Relaxed structures from a DFT study of interstitial B at the (113) twin boundary in C54 TiSi2

They can include metastable forms and reference structures, such as a clean host or a free molecule. Learned potentials proposed many of the starting structures, and made any amorphous part.

A bicrystal and its third vector (BSi96Ti48), relaxed in r2SCAN:
145
Lattice="9.5151 0 0.0017 3.6002 7.5218 -0.0078 0.0051 -0.0322 28.5196" pbc="T T T"
Si 4.845 6.027 0.622
Si 9.603 6.029 0.623
Si 2.333 2.708 0.799
Si 7.091 2.709 0.798
Si 7.167 7.115 0.994
Si 11.926 7.119 0.992
Ti 4.737 3.606 1.323
Ti 9.495 3.607 1.324
Ti 1.092 0.755 1.965
Ti 5.849 0.756 1.965
Si 2.354 4.862 2.133
Si 7.109 4.862 2.133
Si 3.526 1.892 2.766
Si 8.284 1.893 2.764
Si 4.794 5.92 3.018
Si 9.55 5.921 3.018
Si 5.928 3.068 3.511
Si 10.685 3.07 3.512
Ti 7.143 7.049 3.672
Ti 11.902 7.052 3.673
Ti 3.532 4.158 4.309
Ti 8.29 4.158 4.306
Si 1.134 0.716 4.5
Si 5.888 0.718 4.5
Si 5.931 5.316 5.128
Si 10.691 5.316 5.124
Si 3.578 1.809 5.272
Si 8.337 1.812 5.271
Si 3.602 6.429 5.843
Si 8.357 6.424 5.843
Ti 5.94 2.952 6.054
Ti 10.701 2.954 6.057
Ti 2.355 0.052 6.64
Ti 7.113 0.053 6.634
Si 3.54 4.118 6.851
Si 8.299 4.113 6.853
Si 4.71 1.196 7.421
Si 9.466 1.206 7.428
Si 5.987 5.213 7.621
Si 10.734 5.217 7.61
Si 2.409 2.314 8.193
Si 7.168 2.312 8.18
Ti 3.582 6.377 8.387
Ti 8.336 6.367 8.383
Ti 4.762 3.446 8.981
Ti 9.524 3.455 8.997
Si 2.336 0.013 9.191
Si 7.09 0.004 9.175
Si 2.382 4.601 9.76
Si 7.122 4.609 9.792
Si 4.797 1.071 9.939
Si 9.578 1.09 9.945
Si 4.799 5.725 10.518
Si 9.558 5.717 10.506
Ti 7.125 2.256 10.728
Ti 2.376 2.265 10.757
Ti 7.166 6.785 11.317
Ti 11.924 6.853 11.315
Si 4.87 3.468 11.476
Si 9.477 3.45 11.567
Si 5.963 0.463 12.107
Si 1.203 0.431 12.152
Si 2.27 4.546 12.248
Si 7.265 4.37 12.48
Si 3.723 1.352 12.68
Si 8.502 1.541 12.657
B 3.633 3.398 13.148
Ti 4.69 5.555 13.053
Ti 9.496 5.643 13.053
Ti 1.326 2.613 13.737
Ti 5.866 2.6 13.775
Si 7.116 6.523 13.778
Si 11.877 6.659 13.758
Si 3.482 1.359 14.929
Si 8.191 1.441 14.913
Si 6.012 4.784 15.089
Si 10.781 4.801 15.056
Si 1.179 0.317 15.23
Si 5.926 0.307 15.231
Ti 3.63 3.803 15.572
Ti 8.375 3.868 15.572
Ti 12.042 6.715 16.225
Ti 7.279 6.675 16.261
Si 1.258 2.6 16.372
Si 6.002 2.595 16.395
Si 4.825 5.567 17.027
Si 9.608 5.558 17.034
Si 3.571 1.526 17.301
Si 8.333 1.539 17.293
Si 2.439 4.388 17.769
Si 7.19 4.384 17.772
Ti 1.22 0.41 17.929
Ti 5.977 0.405 17.929
Ti 4.832 3.296 18.573
Ti 9.592 3.299 18.566
Si 7.232 6.737 18.776
Si 11.991 6.736 18.761
Si 2.428 2.141 19.392
Si 7.186 2.137 19.395
Si 4.79 5.647 19.536
Si 9.547 5.645 19.539
Si 4.766 1.028 20.111
Si 9.527 1.03 20.109
Ti 2.428 4.506 20.313
Ti 7.184 4.502 20.316
Ti 6.012 7.405 20.904
Ti 10.771 7.404 20.901
Si 4.824 3.343 21.117
Si 9.583 3.342 21.114
Si 3.657 6.258 21.688
Si 8.413 6.258 21.69
Si 2.381 2.243 21.889
Si 7.139 2.241 21.889
Si 5.96 5.144 22.442
Si 10.719 5.143 22.442
Ti 4.785 1.088 22.654
Ti 9.543 1.088 22.654
Ti 3.603 4.004 23.259
Ti 8.361 4.003 23.257
Si 6.034 7.451 23.448
Si 10.792 7.451 23.446
Si 6.002 2.839 24.069
Si 10.759 2.838 24.069
Si 3.578 6.372 24.206
Si 8.334 6.37 24.207
Si 3.557 1.734 24.782
Si 8.316 1.734 24.78
Ti 6.004 5.185 24.976
Ti 10.763 5.183 24.978
Ti 1.202 0.635 25.59
Ti 5.961 0.634 25.59
Si 3.621 3.997 25.83
Si 8.377 3.996 25.828
Si 7.157 6.992 26.371
Si 11.915 6.991 26.371
Si 5.853 3.043 26.732
Si 10.609 3.043 26.738
Si 4.646 5.923 26.88
Si 9.403 5.92 26.882
Ti 3.601 1.799 27.315
Ti 8.358 1.798 27.314
Si 1.189 0.848 28.023
Si 5.945 0.848 28.023
Ti 2.403 4.851 28.02
Ti 7.161 4.851 28.019
